Relaxed structures from a DFT study of the gas-phase addition Ta((CH3)3CN)(N(CH3)2)3 + NH3 → Ta((CH3)3CNH)(N(CH3)2)3(NH2)

They can include metastable forms and fragments. Learned potentials proposed many of the starting structures.

A free molecule (10 C, 30 H, 5 N and 1 Ta atoms, singlet), relaxed in ωB97X-D3(BJ):
46
pbc="F F F"
Ta 0.027 0.435 -0.584
C -1.707 -3.367 0.489
H -2.545 -2.691 0.714
H -1.888 -3.82 -0.5
H -1.707 -4.178 1.236
C -0.372 -2.602 0.497
C 0.773 -3.595 0.232
H 1.742 -3.074 0.247
H 0.655 -4.065 -0.758
H 0.796 -4.396 0.99
C -0.173 -1.953 1.871
H -0.197 -2.718 2.663
H -0.965 -1.216 2.075
H 0.795 -1.434 1.922
N -0.386 -1.575 -0.556
H -0.642 -2.022 -1.428
C -0.791 3.181 -1.68
H -0.811 3.163 -2.79
H -1.761 2.804 -1.326
H -0.696 4.242 -1.377
N 0.296 2.38 -1.149
C 1.571 2.887 -1.617
H 1.701 3.954 -1.351
H 2.401 2.316 -1.177
H 1.664 2.814 -2.721
C 2.885 -0.445 -0.131
H 3.734 0.19 -0.451
H 2.573 -1.056 -0.99
H 3.255 -1.127 0.659
N 1.775 0.356 0.345
C 2.108 1.179 1.489
H 1.226 1.734 1.841
H 2.473 0.562 2.332
H 2.895 1.919 1.245
C -1.601 2.137 1.365
H -1.771 1.861 2.424
H -0.66 2.699 1.295
H -2.418 2.822 1.067
N -1.561 0.958 0.517
C -2.849 0.288 0.486
H -3.157 -0.038 1.5
H -3.641 0.962 0.103
H -2.804 -0.596 -0.161
N -0.039 0.09 -2.574
H -0.173 -0.8 -3.029
H -0.032 0.836 -3.254

The reactants' complex (10 C, 30 H, 5 N and 1 Ta atoms, singlet), relaxed in ωB97X-D3(BJ):
46
pbc="F F F"
Ta -0.172 0.509 -0.006
C -0.211 -3.383 1.365
H -0.082 -4.475 1.273
H 0.53 -3.006 2.087
H -1.213 -3.181 1.772
C -0.038 -2.683 0.007
C -1.085 -3.221 -0.983
H -0.976 -2.724 -1.96
H -0.975 -4.307 -1.135
H -2.103 -3.031 -0.604
C 1.374 -2.944 -0.543
H 1.499 -2.445 -1.517
H 1.565 -4.022 -0.674
H 2.13 -2.536 0.146
N -0.235 -1.268 0.173
C -2.672 0.751 1.876
H -2.768 -0.308 1.593
H -3.646 1.251 1.693
H -2.493 0.784 2.97
N -1.599 1.371 1.136
C -1.381 2.754 1.504
H -0.567 3.197 0.904
H -1.095 2.865 2.569
H -2.282 3.376 1.332
C 2.161 2.21 0.96
H 3.235 2.103 0.708
H 2.103 2.756 1.923
H 1.703 2.839 0.181
N 1.506 0.917 1.029
C 2.165 0.048 1.983
H 2.168 0.489 3
H 3.223 -0.131 1.703
H 1.649 -0.919 2.032
C 1.857 1.093 -2.239
H 1.803 0.626 -3.244
H 2.383 0.394 -1.571
H 2.487 2.001 -2.336
N 0.545 1.404 -1.71
C -0.168 2.346 -2.538
H 0.427 3.264 -2.717
H -0.427 1.937 -3.54
H -1.107 2.668 -2.057
N -2.093 0.222 -1.49
H -2.608 -0.541 -1.066
H -1.804 -0.07 -2.417
H -2.714 1.018 -1.575
